Relaxed structures from a DFT study of an O vacancy near the interface of amorphous SiO2 on amorphous InGaZnO4 (model 2)

They can include metastable forms and reference structures, such as a clean host or a free molecule. Learned potentials proposed many of the starting structures, and made any amorphous part.

A reaction's end (Ga20H2In20O149Si35Zn20, charge +2), relaxed in r2SCAN:
246
Lattice="11 0 0 0 11 0 0 0 26.7144" pbc="T T T"
In 8.399 5.78 0.082
In 10.989 9.018 0.058
Zn 9.027 1.149 0.234
O 6.994 1.448 0.165
O 3.523 9.042 0.152
O 7.252 3.945 0.541
Zn 10.738 3.506 0.59
O 6.708 6.894 0.75
Zn 5.882 0.154 0.938
O 6.782 9.466 0.91
O 9.734 10.532 1
Ga 2.541 10.502 1.094
Zn 2.664 7.555 1.231
O 9.727 7.792 1.293
Zn 2.359 2.532 1.705
O 3.943 6.231 1.711
O 4.226 0.036 1.785
O 9.574 2.415 1.831
O 1.439 9.159 1.815
O 1.028 4.073 2.001
O 9.073 5.319 2.108
O 1.615 0.832 2.157
Zn 10.703 6.532 2.33
In 8.477 9.206 2.253
Zn 10.562 0.69 2.438
In 7.888 3.433 2.572
In 5.716 6.644 2.59
O 3.471 3.288 3.03
O 1.457 6.815 2.978
In 2.807 5.223 3.174
O 6.603 1.996 3.359
Ga 4.547 10.239 3.444
O 7.451 7.63 3.469
O 8.919 10.782 3.549
Ga 1.596 8.576 3.629
In 0.012 3.543 3.723
O 6.745 5.058 3.657
O 3.5 8.741 3.735
Ga 8.486 5.981 3.836
O 6.339 10.165 3.781
Zn 4.819 2.371 3.995
Zn 1.903 0.786 4.221
O 0.156 1.6 4.281
Ga 7.354 0.647 4.399
O 9.143 4.059 4.419
O 4.425 6.233 4.441
O 3.836 0.611 4.464
O 10.031 6.754 4.464
O 0.894 9.976 4.637
Zn 10.07 0.063 5.145
O 1.502 4.593 5.079
Zn 6.871 8.671 5.121
Ga 5.735 5.137 5.331
Ga 3.686 7.694 5.448
O 4.584 3.607 5.623
O 1.75 7.743 5.597
O 8.605 1.312 5.651
O 4.993 8.989 5.981
Ga 2.751 3.553 6.071
In 0.248 6.249 6.076
O 6.137 0.949 6.21
O 6.654 6.746 6.178
O 8.273 9.543 6.163
O 2.361 1.743 6.319
In 9.004 3.214 6.399
O 7.049 4.248 6.426
In 4.266 0.057 6.467
Ga 1.067 9.427 6.479
O 10.931 10.905 6.945
O 3.926 6.658 7.051
Zn 6.079 2.695 7.158
O 9.565 5.269 7.159
Zn 7.793 0.37 7.261
Ga 7.76 5.809 7.345
O 2.656 9.898 7.265
Ga 0.847 1.419 7.392
O 10.832 2.942 7.451
Zn 5.524 7.729 7.479
O 10.872 8.329 7.595
Ga 9.057 8.855 7.628
O 2.735 4.031 7.851
O 7.973 2.254 8.138
O 1.038 6.059 8.248
Ga 2.918 5.83 8.293
O 8.322 7.376 8.458
O 4.417 0.629 8.56
Zn 10.943 4.46 8.63
Zn 3.263 2.397 8.779
O 8.29 10.129 8.821
O 5.353 3.105 8.905
O 1.601 1.298 9.093
O 7.115 5.323 9.09
O 5.363 8.698 9.053
In 3.535 9.745 9.138
Ga 0.581 7.704 9.288
O 2.441 7.886 9.636
Ga 8.534 2.705 9.801
Ga 5.553 4.668 9.816
O 4.031 5.754 9.81
Ga 8.649 6.144 9.902
Zn 9.657 10.694 10.08
O 9.922 1.561 10.176
O 9.405 4.374 10.208
In 5.315 1.451 10.324
In 6.943 9.049 10.277
O 0.058 9.337 10.427
Ga 0.674 1.988 10.492
O 10.398 6.807 10.485
O 3.639 2.629 10.755
O 1.03 3.812 10.782
O 3.374 10.576 11.027
O 7.306 2.186 11.126
Ga 3.53 7.142 11.089
O 7.884 7.199 11.276
O 5.959 10.708 11.285
Ga 2.753 3.941 11.571
O 8.516 9.841 11.592
O 5.868 4.698 11.654
In 1.51 10.103 11.718
O 5.186 7.954 11.779
Zn 10.632 4.7 11.856
In 9.761 8.222 12
O 0.832 1.077 12.075
O 2.944 5.697 12.227
O 2.639 8.275 12.348
In 6.412 6.454 12.54
In 7.429 0.445 12.556
Zn 6.979 3.477 12.654
In 4.326 9.745 12.731
H 0.104 6.082 12.857
Zn 1.44 7.015 13.231
O 2.61 3.368 13.329
O 0.292 8.91 13.392
O 6.155 2.022 13.567
O 10.402 3.539 13.599
O 8.168 4.839 13.582
O 8.968 0.759 13.805
In 0.987 2.079 13.846
H 8.657 6.321 13.798
O 2.388 10.523 13.758
O 8.77 7.319 13.883
O 5.659 10.606 14.088
In 3.398 4.998 14.257
O 5.254 6.097 14.268
Si 1.141 9.825 14.495
Si 9.236 4.088 14.615
Si 5.593 1.091 14.779
O 0.142 0.031 14.96
O 2.19 6.507 15.084
Si 9.499 10.987 15.083
O 4.101 1.501 15.246
O 8.934 9.478 15.163
Si 8.342 8.023 15.34
O 8.378 3.002 15.434
O 6.724 7.964 15.36
Si 5.37 7.128 15.55
O 4.135 8.176 15.515
O 1.635 2.546 15.684
O 9.859 5.084 15.757
O 1.554 8.94 15.766
Si 2.627 7.771 16.045
O 6.577 1.209 16.069
O 3.913 3.97 16.137
Si 3.141 2.423 16.153
O 9.144 0.707 16.47
Si 8.002 1.845 16.51
O 8.879 7.274 16.629
O 5.248 6.159 16.83
Si 9.422 5.83 17.151
Si 4.718 4.732 17.402
O 2.716 7.541 17.616
O 3.135 1.967 17.676
O 5.949 3.845 17.871
O 8.245 5.045 17.913
O 8.033 2.41 18.011
O 10.595 6.134 18.201
O 0.74 0.8 18.408
Si 7.428 3.801 18.552
O 3.682 4.911 18.592
Si 2.001 1.786 18.814
Si 2.653 7.943 19.197
O 1.399 3.211 19.271
O 9.865 9.784 19.261
O 3.056 9.481 19.453
Si 10.863 0.051 19.572
Si 10.916 6.568 19.75
O 1.18 7.563 19.704
O 2.889 1.1 19.98
O 3.689 7.056 20.039
Si 3.854 5.462 20.127
O 7.413 3.822 20.153
O 9.952 1.144 20.366
O 9.746 7.444 20.457
Si 2.582 10.612 20.531
O 0.208 5.191 20.561
O 5.33 5.228 20.648
Si 9.312 9 20.624
O 0.986 10.48 20.602
Si 1.311 4.003 20.685
O 2.738 4.712 21.006
O 7.722 9.047 20.98
Si 6.519 4.433 21.374
Si 9.411 0.602 21.808
O 1.032 2.882 21.812
O 9.85 9.992 21.846
O 7.788 0.543 21.9
O 3.202 10.49 21.985
O 7.357 5.467 22.248
Si 7.251 10.018 22.23
O 5.851 3.259 22.252
O 5.66 9.883 22.315
O 10.056 1.536 22.95
Si 4.412 10.612 23.027
Si 0.482 2.274 23.198
O 4.884 1.106 23.397
O 9.622 4.977 23.41
O 8.817 7.399 23.373
Si 8.264 5.874 23.523
Si 5.305 2.637 23.621
O 7.848 9.734 23.719
O 1.396 1.217 24.041
O 3.95 3.365 24.196
O 0.485 3.482 24.258
O 0.936 6.011 24.289
Si 8.869 8.661 24.388
O 3.897 9.915 24.381
Si 10.779 4.896 24.507
O 6.461 2.828 24.757
O 3.207 7.347 24.814
O 10.308 9.168 24.843
O 7.55 5.628 24.923
Si 2.051 6.371 25.403
Si 3.998 8.654 25.372
O 5.578 8.306 25.454
Si 1.209 1.259 25.663
Si 3.465 3.524 25.727
O 8.16 8.175 25.799
O 2.749 4.957 25.933
O 10.232 4.914 26.059
O 10.788 1.82 26.211
O 2.384 2.355 26.274
O 1.528 10.796 26.268
Si 6.373 2.908 26.376
Si 6.732 8.237 26.547
O 1.295 7.137 26.614
O 4.765 3.177 26.684

A reaction's end (Ga20H2In20O149Si35Zn20, charge +2), relaxed in r2SCAN:
246
Lattice="11 0 0 0 11 0 0 0 26.7144" pbc="T T T"
In 0.003 9.005 0.041
In 8.428 5.791 0.091
O 3.531 9.017 0.149
Zn 9.05 1.137 0.223
O 7.018 1.448 0.157
O 7.272 3.946 0.54
Zn 10.76 3.497 0.578
O 6.726 6.894 0.757
Zn 5.899 0.161 0.929
O 6.784 9.463 0.906
O 9.751 10.514 0.986
Ga 2.558 10.484 1.084
Zn 2.673 7.529 1.22
O 9.737 7.766 1.269
Zn 2.388 2.518 1.694
O 3.958 6.213 1.716
O 4.245 0.014 1.776
O 9.598 2.404 1.827
O 1.452 9.143 1.808
O 1.055 4.054 1.99
O 1.637 0.818 2.145
O 9.095 5.307 2.112
In 8.486 9.184 2.233
Zn 10.714 6.53 2.339
Zn 10.583 0.669 2.423
In 7.903 3.419 2.562
In 5.731 6.628 2.595
O 3.486 3.267 3.041
O 1.474 6.8 2.974
In 2.821 5.205 3.174
O 6.617 1.975 3.337
Ga 4.569 10.217 3.434
O 7.471 7.611 3.469
O 8.939 10.754 3.528
Ga 1.624 8.56 3.622
In 0.023 3.515 3.699
O 6.761 5.041 3.66
O 3.525 8.719 3.739
Ga 8.503 5.961 3.84
O 6.359 10.141 3.786
Zn 4.841 2.352 4.004
Zn 1.925 0.768 4.21
O 0.173 1.576 4.271
Ga 7.377 0.628 4.373
O 9.157 4.034 4.405
O 3.857 0.589 4.454
O 4.439 6.208 4.454
O 10.046 6.74 4.468
O 0.924 9.95 4.638
Zn 10.09 0.022 5.125
O 1.509 4.578 5.071
Zn 6.899 8.645 5.128
Ga 5.758 5.115 5.341
Ga 3.71 7.672 5.461
O 8.625 1.278 5.625
O 4.603 3.588 5.634
O 1.773 7.715 5.606
O 5.022 8.964 5.989
Ga 2.766 3.543 6.052
In 0.268 6.229 6.081
O 6.15 0.943 6.203
O 6.672 6.725 6.184
O 8.313 9.517 6.164
O 2.374 1.735 6.29
In 9.021 3.175 6.376
O 7.073 4.22 6.432
In 4.296 0.039 6.455
Ga 1.099 9.397 6.487
O 10.945 10.872 6.927
O 9.61 5.21 7.128
O 3.942 6.648 7.08
Zn 7.799 0.315 7.228
Zn 6.085 2.679 7.206
Ga 7.801 5.783 7.332
O 2.688 9.893 7.254
Ga 0.867 1.387 7.353
O 10.829 2.887 7.47
Zn 5.547 7.71 7.496
Ga 9.13 8.848 7.627
O 10.944 8.328 7.651
O 2.722 4.027 7.834
O 7.963 2.19 8.089
Ga 2.931 5.816 8.317
O 1.057 6.054 8.313
O 8.459 7.314 8.387
O 4.427 0.656 8.548
Zn 10.994 4.424 8.614
Zn 3.279 2.415 8.756
O 8.325 10.092 8.822
O 5.381 3.124 8.973
O 1.63 1.249 9.052
O 7.117 5.37 9.075
O 5.361 8.699 9.064
In 3.542 9.767 9.138
Ga 0.615 7.689 9.381
Ga 8.473 2.641 9.746
O 2.484 7.918 9.7
Ga 5.599 4.706 9.877
O 4.007 5.714 9.862
Ga 8.708 6.158 9.881
O 9.334 4.324 10.133
Zn 9.68 10.688 10.094
O 9.911 1.577 10.203
In 6.954 9.042 10.286
In 5.215 1.448 10.382
Ga 0.707 1.954 10.427
O 0.09 9.343 10.482
O 10.461 6.779 10.625
O 3.552 2.694 10.745
O 0.945 3.795 10.762
O 3.435 10.677 11.018
O 7.263 2.18 11.1
Ga 3.662 7.157 11.107
O 7.912 7.269 11.133
O 5.982 10.711 11.291
Ga 2.661 4.029 11.553
O 8.538 9.906 11.593
O 5.891 4.835 11.712
In 1.577 10.136 11.716
Zn 10.273 4.105 11.806
O 5.322 7.902 11.827
O 0.833 1.088 12.033
In 9.69 8.242 12.062
O 2.808 5.808 12.252
O 2.817 8.409 12.339
In 7.452 0.479 12.545
Zn 6.883 3.468 12.62
In 6.743 6.487 12.707
In 4.468 9.749 12.673
H 0.085 6.053 13.082
O 2.63 3.431 13.312
Zn 1.722 7.226 13.347
O 8.223 4.705 13.392
O 0.36 8.789 13.436
O 6.095 2.007 13.535
O 10.434 3.454 13.606
O 8.452 7.465 13.723
O 8.944 0.836 13.826
In 1.12 1.987 13.833
H 0.001 6.043 13.837
O 2.301 10.608 13.765
O 5.676 10.6 14.12
In 3.496 5.021 14.242
O 5.298 6.157 14.308
Si 1.112 9.829 14.521
Si 9.213 4.068 14.552
Si 5.581 1.094 14.781
O 0.092 0.014 14.954
Si 9.455 0.031 15.096
O 2.245 6.519 15.13
O 4.087 1.507 15.243
Si 8.29 8.064 15.232
O 8.888 9.54 15.175
O 8.311 3.059 15.418
O 6.7 8.028 15.549
Si 5.362 7.173 15.609
O 4.128 8.227 15.559
O 1.64 2.538 15.677
O 9.888 5.06 15.67
O 1.571 8.965 15.792
O 6.557 1.252 16.07
Si 2.643 7.801 16.101
Si 3.142 2.431 16.166
O 3.901 3.977 16.151
O 8.995 7.293 16.443
O 9.134 0.782 16.476
Si 7.978 1.903 16.509
O 5.165 6.193 16.873
Si 9.437 5.859 17.043
Si 4.677 4.753 17.428
O 3.131 1.961 17.682
O 2.701 7.554 17.664
O 8.22 5.114 17.799
O 5.93 3.894 17.885
O 8.024 2.484 18.003
O 10.581 6.137 18.141
O 0.74 0.776 18.411
Si 7.43 3.89 18.516
O 3.639 4.897 18.623
Si 1.994 1.771 18.816
Si 2.622 7.938 19.246
O 1.377 3.193 19.258
O 9.866 9.768 19.252
O 3.036 9.469 19.51
Si 10.853 0.039 19.575
Si 10.875 6.551 19.703
O 1.138 7.551 19.715
O 2.882 1.097 19.987
O 7.441 3.948 20.118
O 3.646 7.039 20.09
Si 3.808 5.444 20.16
O 9.929 1.128 20.36
O 9.695 7.418 20.409
O 0.155 5.168 20.51
Si 9.287 8.98 20.6
O 0.968 10.495 20.63
Si 2.565 10.621 20.564
Si 1.262 3.987 20.669
O 5.279 5.205 20.691
O 2.68 4.696 21.025
O 7.697 9.033 20.96
Si 6.524 4.458 21.369
Si 9.391 0.577 21.8
O 0.974 2.864 21.791
O 9.824 9.965 21.831
O 7.769 0.525 21.887
O 3.185 10.526 22.02
O 5.92 3.234 22.233
Si 7.233 10.001 22.213
O 7.331 5.498 22.268
O 5.64 9.866 22.3
O 10.038 1.497 22.954
Si 4.42 10.616 23.036
Si 0.458 2.252 23.188
O 4.928 1.1 23.405
O 9.612 4.973 23.404
O 8.833 7.401 23.374
Si 8.263 5.883 23.53
Si 5.354 2.633 23.607
O 7.83 9.722 23.705
O 1.395 1.208 24.025
O 3.994 3.365 24.173
O 0.466 3.463 24.243
O 0.941 5.992 24.273
Si 8.869 8.669 24.381
O 3.917 9.919 24.396
Si 10.776 4.884 24.495
O 6.502 2.835 24.749
O 3.207 7.346 24.79
O 10.305 9.187 24.834
O 7.564 5.642 24.938
Si 2.06 6.358 25.381
Si 4.006 8.642 25.366
O 5.582 8.28 25.451
Si 1.231 1.249 25.649
Si 3.493 3.516 25.701
O 8.165 8.187 25.796
O 2.771 4.948 25.905
O 10.243 4.904 26.052
O 10.813 1.808 26.211
O 2.412 2.346 26.247
O 1.551 10.786 26.254
Si 6.4 2.91 26.367
Si 6.737 8.23 26.544
O 1.307 7.122 26.597
O 4.789 3.172 26.667

A reaction's end (Ga20H2In20O149Si35Zn20, charge +2), relaxed in HSE06:
246
Lattice="11 0 0 0 11 0 0 0 26.7144" pbc="T T T"
In 8.37 5.7 0.03
In 0.016 9.035 0.025
O 6.977 1.417 0.138
O 3.569 9.052 0.103
Zn 9.028 1.148 0.184
O 7.244 3.904 0.528
Zn 10.748 3.503 0.579
O 6.743 6.87 0.723
Zn 5.877 0.086 0.864
O 6.817 9.43 0.892
O 9.758 10.545 0.96
Ga 2.58 10.507 1.053
Zn 2.719 7.565 1.179
O 9.809 7.848 1.303
Zn 2.388 2.56 1.692
O 3.99 6.251 1.707
O 4.252 0.019 1.776
O 9.558 2.402 1.775
O 1.506 9.157 1.781
O 1.032 4.072 2.003
O 9.079 5.335 2.047
O 1.649 0.843 2.102
In 8.531 9.216 2.214
Zn 10.755 6.528 2.27
Zn 10.584 0.72 2.38
In 7.926 3.441 2.561
In 5.763 6.657 2.568
O 1.504 6.81 2.977
O 3.476 3.305 3.056
In 2.87 5.249 3.162
O 6.633 2.043 3.384
O 7.477 7.66 3.428
Ga 4.583 10.269 3.452
O 8.958 10.782 3.519
O 6.789 5.086 3.642
Ga 1.671 8.58 3.586
O 3.564 8.754 3.721
In 0.08 3.556 3.751
Ga 8.512 6.009 3.765
O 6.368 10.201 3.795
Zn 4.844 2.398 4.031
Zn 1.937 0.748 4.123
O 0.216 1.606 4.243
Ga 7.408 0.665 4.346
O 9.188 4.047 4.357
O 4.476 6.254 4.418
O 10.059 6.774 4.377
O 3.851 0.625 4.475
O 0.957 9.967 4.592
Zn 10.109 0.095 5.112
O 1.53 4.604 5.097
Zn 6.917 8.696 5.104
Ga 5.788 5.177 5.33
Ga 3.759 7.716 5.433
O 8.609 1.302 5.63
O 4.611 3.675 5.641
O 1.823 7.77 5.578
In 0.278 6.332 5.969
O 5.027 9.021 5.988
Ga 2.807 3.594 6.082
O 6.727 6.763 6.139
O 8.283 9.556 6.204
O 6.119 0.998 6.277
In 9.004 3.207 6.348
O 2.473 1.793 6.399
O 7.095 4.253 6.409
Ga 1.136 9.443 6.44
In 4.275 0.105 6.502
O 0 10.907 6.873
O 9.664 5.24 7.017
O 4.042 6.655 7.02
Zn 7.781 0.345 7.254
Zn 6.126 2.731 7.253
O 10.836 2.851 7.337
Ga 7.86 5.816 7.278
O 2.687 9.929 7.301
Ga 0.919 1.38 7.362
Zn 5.613 7.762 7.468
O 10.92 8.394 7.576
Ga 9.084 8.854 7.655
O 2.642 4.109 7.882
O 7.992 2.238 8.118
Zn 0.472 4.392 8.128
O 1.164 6.179 8.095
Ga 3.021 5.951 8.31
O 8.468 7.291 8.392
O 4.401 0.651 8.629
Zn 3.269 2.453 8.813
O 8.311 10.075 8.873
O 5.341 3.139 8.987
O 7.08 5.37 8.995
O 1.571 1.396 9.092
O 5.418 8.713 9.06
Ga 0.65 7.768 9.226
In 3.592 9.74 9.172
O 2.499 7.874 9.652
Ga 8.449 2.609 9.82
O 4.074 5.79 9.841
Ga 5.6 4.717 9.887
Ga 8.614 6.042 9.872
O 9.867 1.504 10.236
O 10.533 6.523 10.188
Zn 9.637 10.602 10.203
In 5.213 1.449 10.42
H 0.041 5.724 10.389
In 6.948 9.016 10.356
Ga 0.618 1.988 10.504
O 9.075 4.274 10.451
O 0.016 9.162 10.511
O 3.567 2.713 10.792
O 0.848 3.816 10.923
O 3.319 10.565 11.049
O 7.207 2.085 11.132
Ga 3.608 7.125 11.17
O 8.023 7.209 11.184
O 5.904 10.668 11.324
Ga 2.595 3.948 11.658
O 5.978 4.831 11.705
O 8.495 9.816 11.683
O 5.277 7.898 11.842
In 1.468 10.075 11.775
Zn 10.111 4.058 12.04
O 0.832 1.073 12.073
O 2.825 5.731 12.245
In 9.649 8.165 12.309
O 2.698 8.316 12.4
In 7.36 0.398 12.618
Zn 6.926 3.44 12.648
In 6.684 6.499 12.723
H 10.849 6.619 12.75
In 4.345 9.717 12.72
Zn 1.397 7.106 13.246
O 2.635 3.415 13.413
O 0.288 9.074 13.419
O 8.298 4.604 13.479
O 6.103 1.996 13.582
O 10.454 3.335 13.777
O 8.248 7.471 13.83
O 2.313 10.665 13.837
O 8.843 0.684 13.917
In 1.146 1.948 13.91
O 5.589 10.603 14.114
In 3.426 5.086 14.276
O 5.266 6.206 14.347
Si 1.092 9.93 14.578
Si 9.239 3.985 14.688
Si 5.543 1.087 14.807
O 0.075 0.1 15.068
O 2.125 6.548 15.062
Si 9.435 10.958 15.192
O 4.074 1.546 15.274
O 9.001 9.415 15.303
Si 8.18 8.045 15.357
O 8.315 2.985 15.54
O 4.029 8.228 15.548
Si 5.298 7.228 15.648
O 6.594 8.155 15.668
O 1.639 2.54 15.751
O 9.891 5.001 15.779
O 1.482 8.98 15.802
O 6.511 1.181 16.101
Si 2.537 7.795 16.059
Si 3.146 2.472 16.205
O 3.881 4.026 16.167
O 8.79 7.16 16.528
O 9.054 0.672 16.573
Si 7.921 1.811 16.584
O 5.127 6.238 16.905
Si 9.415 5.8 17.122
Si 4.677 4.782 17.438
O 2.609 7.522 17.621
O 3.176 2.011 17.724
O 5.946 3.927 17.845
O 8.305 4.985 17.946
O 7.914 2.364 18.086
O 10.577 6.201 18.156
O 0.766 0.823 18.421
Si 7.398 3.809 18.562
O 3.669 4.892 18.657
Si 2.024 1.806 18.836
Si 2.606 7.949 19.192
O 9.883 9.809 19.239
O 1.409 3.224 19.286
O 3.008 9.49 19.421
Si 10.872 0.075 19.567
Si 10.878 6.583 19.716
O 1.154 7.56 19.743
O 2.899 1.103 20
O 3.67 7.087 20.022
O 7.348 3.864 20.156
Si 3.812 5.497 20.167
O 9.949 1.16 20.355
O 9.712 7.463 20.42
O 0.141 5.191 20.51
Si 2.574 10.612 20.52
Si 9.308 9.023 20.583
O 0.979 10.51 20.615
Si 1.27 4.037 20.679
O 5.266 5.273 20.744
O 7.72 9.078 20.937
O 2.665 4.786 21.035
Si 6.486 4.465 21.387
Si 9.412 0.611 21.791
O 0.998 2.918 21.807
O 9.838 10.002 21.818
O 7.795 0.557 21.898
O 3.213 10.452 21.962
O 7.362 5.488 22.234
Si 7.27 10.027 22.203
O 5.862 3.267 22.259
O 5.681 9.892 22.286
O 10.059 1.532 22.942
Si 4.427 10.604 22.988
Si 0.474 2.284 23.185
O 4.871 1.105 23.362
O 9.627 4.982 23.404
O 8.841 7.397 23.358
Si 8.273 5.882 23.498
Si 5.304 2.626 23.605
O 7.861 9.724 23.692
O 1.403 1.234 24.019
O 3.955 3.359 24.179
O 0.475 3.48 24.256
O 0.949 6.004 24.275
O 3.942 9.901 24.348
Si 8.89 8.662 24.362
Si 10.784 4.899 24.495
O 6.451 2.8 24.749
O 3.234 7.341 24.778
O 10.322 9.174 24.824
O 7.541 5.627 24.885
Si 4.037 8.641 25.331
Si 2.075 6.372 25.37
O 5.61 8.28 25.436
Si 1.225 1.271 25.639
Si 3.473 3.527 25.702
O 8.193 8.165 25.776
O 2.776 4.965 25.908
O 10.237 4.919 26.045
O 10.808 1.819 26.194
O 1.558 10.809 26.236
O 2.39 2.371 26.254
Si 6.36 2.873 26.363
Si 6.77 8.209 26.52
O 1.335 7.146 26.582
O 4.761 3.169 26.67

A reaction's end (Ga20H2In20O149Si35Zn20, charge +2), relaxed in HSE06:
246
Lattice="11 0 0 0 11 0 0 0 26.7144" pbc="T T T"
In 8.374 5.699 0.038
In 0.012 9.027 0.04
O 6.979 1.411 0.131
O 3.548 9.046 0.117
Zn 9.034 1.14 0.188
O 7.251 3.902 0.527
Zn 10.743 3.5 0.577
O 6.752 6.865 0.741
Zn 5.878 0.092 0.879
O 6.811 9.426 0.9
O 9.759 10.539 0.966
Ga 2.564 10.514 1.074
Zn 2.698 7.565 1.201
O 9.798 7.834 1.313
Zn 2.375 2.565 1.694
O 3.988 6.266 1.732
O 4.248 0.005 1.781
O 9.551 2.4 1.77
O 1.48 9.166 1.795
O 1.018 4.077 2.001
O 1.651 0.851 2.131
O 9.072 5.326 2.065
In 8.521 9.205 2.22
Zn 10.74 6.518 2.298
Zn 10.582 0.719 2.389
In 7.917 3.432 2.561
In 5.763 6.651 2.587
O 3.475 3.322 3.037
O 1.495 6.822 2.969
In 2.857 5.26 3.181
O 6.619 2.026 3.358
O 7.476 7.641 3.455
Ga 4.559 10.251 3.456
O 8.933 10.776 3.51
Ga 1.626 8.585 3.609
In 0.064 3.562 3.746
O 6.775 5.076 3.657
Ga 8.512 5.99 3.793
O 3.515 8.757 3.757
O 6.346 10.18 3.8
Zn 4.829 2.391 4.006
Zn 1.914 0.781 4.199
O 0.167 1.607 4.233
Ga 7.388 0.653 4.336
O 9.17 4.04 4.371
O 10.064 6.721 4.432
O 3.85 0.623 4.47
O 4.446 6.248 4.458
O 0.922 9.97 4.629
Zn 10.088 0.065 5.11
O 1.515 4.616 5.083
Zn 6.895 8.678 5.124
Ga 5.769 5.154 5.333
Ga 3.7 7.708 5.461
O 8.604 1.306 5.606
O 4.602 3.643 5.623
O 1.757 7.748 5.608
O 5.009 9.001 5.985
Ga 2.777 3.586 6.064
In 0.269 6.262 6.059
O 6.124 0.982 6.247
O 6.655 6.751 6.19
O 8.314 9.541 6.161
O 2.351 1.792 6.288
In 8.999 3.204 6.349
O 7.079 4.254 6.427
In 4.29 0.073 6.472
Ga 1.103 9.44 6.484
O 10.96 10.923 6.904
O 9.604 5.256 7.082
O 3.902 6.707 7.09
Zn 7.788 0.346 7.211
Zn 6.09 2.721 7.222
Ga 7.799 5.82 7.325
O 2.688 9.931 7.266
Ga 0.849 1.449 7.352
O 10.799 2.939 7.439
Zn 5.518 7.743 7.492
Ga 9.13 8.875 7.62
O 10.945 8.383 7.657
O 2.747 4.072 7.838
O 7.974 2.225 8.083
Ga 2.917 5.852 8.331
O 1.039 6.081 8.329
O 8.474 7.336 8.37
O 4.384 0.709 8.573
Zn 10.904 4.483 8.592
Zn 3.241 2.458 8.789
O 8.334 10.123 8.81
O 5.402 3.174 8.993
O 5.368 8.782 9.035
O 1.578 1.344 9.06
O 7.103 5.425 9.066
In 3.538 9.799 9.145
Ga 0.588 7.722 9.381
Ga 8.466 2.677 9.743
O 2.451 7.961 9.728
Ga 5.596 4.757 9.889
O 4.025 5.786 9.858
Ga 8.682 6.197 9.885
O 9.324 4.356 10.127
Zn 9.675 10.719 10.1
O 9.883 1.607 10.242
In 6.955 9.124 10.239
In 5.222 1.513 10.368
Ga 0.67 1.984 10.476
O 0.066 9.369 10.49
O 10.412 6.836 10.618
O 3.572 2.764 10.755
O 0.889 3.793 10.905
O 3.392 10.669 11.024
O 7.259 2.208 11.1
Ga 3.596 7.177 11.121
O 7.862 7.34 11.098
O 5.96 10.763 11.261
Ga 2.61 4.008 11.626
O 8.51 9.934 11.583
O 5.971 4.878 11.719
In 1.55 10.118 11.726
O 5.251 7.953 11.8
Zn 10.159 4.074 11.916
O 0.855 1.065 12.038
In 9.648 8.269 12.052
O 2.801 5.8 12.276
O 2.786 8.42 12.382
In 7.425 0.504 12.532
Zn 6.947 3.504 12.643
In 6.647 6.604 12.646
In 4.443 9.782 12.641
H 0.057 6.019 13.116
O 8.489 4.54 13.325
O 2.704 3.405 13.366
Zn 1.7 7.208 13.373
O 0.327 8.77 13.435
O 6.121 2.044 13.553
O 10.571 3.275 13.701
O 8.375 7.429 13.689
O 2.242 10.624 13.791
O 8.864 0.732 13.88
In 1.233 1.894 13.864
H 10.995 5.976 13.873
O 5.656 10.627 14.07
In 3.512 5.017 14.274
O 5.303 6.173 14.306
Si 1.07 9.803 14.531
Si 9.358 3.916 14.597
Si 5.593 1.103 14.769
O 0.054 10.972 14.987
O 2.261 6.5 15.143
Si 9.425 10.947 15.132
O 4.105 1.502 15.248
Si 8.271 7.989 15.223
O 8.946 9.426 15.206
O 8.367 2.991 15.461
Si 5.363 7.175 15.617
O 6.691 8.041 15.566
O 4.128 8.221 15.571
O 1.682 2.489 15.714
O 9.99 4.946 15.706
O 1.561 8.928 15.779
O 6.552 1.222 16.067
Si 2.647 7.787 16.105
Si 3.181 2.417 16.195
O 3.928 3.966 16.168
O 8.953 7.139 16.382
O 9.091 0.674 16.519
Si 7.977 1.833 16.531
O 5.182 6.181 16.867
Si 9.486 5.769 17.039
Si 4.707 4.744 17.436
O 3.193 1.953 17.712
O 2.71 7.546 17.665
O 8.31 5.007 17.829
O 5.968 3.896 17.878
O 7.997 2.399 18.029
O 10.609 6.154 18.123
O 0.786 0.775 18.414
Si 7.454 3.828 18.527
O 3.676 4.897 18.63
Si 2.039 1.764 18.828
Si 2.644 7.934 19.243
O 9.9 9.772 19.234
O 1.422 3.187 19.262
O 3.057 9.465 19.493
Si 10.889 0.036 19.565
Si 10.899 6.553 19.686
O 1.165 7.544 19.714
O 2.912 1.085 20.005
O 7.443 3.901 20.125
O 3.673 7.043 20.084
Si 3.833 5.451 20.162
O 9.963 1.126 20.342
O 9.724 7.426 20.388
O 0.177 5.166 20.482
Si 9.317 8.985 20.576
O 0.995 10.484 20.621
Si 2.59 10.604 20.558
Si 1.288 3.995 20.66
O 5.301 5.21 20.69
O 7.729 9.039 20.934
O 2.697 4.713 21.021
Si 6.539 4.451 21.361
Si 9.421 0.579 21.778
O 0.993 2.884 21.787
O 9.848 9.968 21.808
O 7.803 0.525 21.869
O 3.211 10.478 22.009
O 5.927 3.247 22.237
O 7.365 5.5 22.226
Si 7.272 10.001 22.192
O 5.681 9.876 22.275
O 10.06 1.504 22.929
Si 4.452 10.607 23.009
Si 0.471 2.266 23.176
O 4.923 1.104 23.36
O 9.626 4.981 23.393
O 8.848 7.398 23.36
Si 8.276 5.884 23.498
Si 5.347 2.629 23.592
O 7.862 9.716 23.685
O 1.403 1.226 24.016
O 3.99 3.359 24.158
O 0.468 3.473 24.232
O 0.949 5.997 24.273
Si 8.888 8.66 24.37
O 3.979 9.918 24.378
Si 10.783 4.893 24.487
O 6.486 2.811 24.742
O 3.216 7.362 24.768
O 10.317 9.173 24.836
O 7.547 5.63 24.885
Si 4.03 8.643 25.349
Si 2.075 6.374 25.366
O 5.596 8.255 25.459
Si 1.232 1.274 25.637
Si 3.49 3.527 25.681
O 8.183 8.166 25.778
O 2.799 4.97 25.883
O 10.232 4.909 26.036
O 10.813 1.822 26.19
O 2.398 2.38 26.235
O 1.564 10.818 26.246
Si 6.373 2.871 26.356
Si 6.765 8.201 26.533
O 1.333 7.136 26.584
O 4.773 3.165 26.651
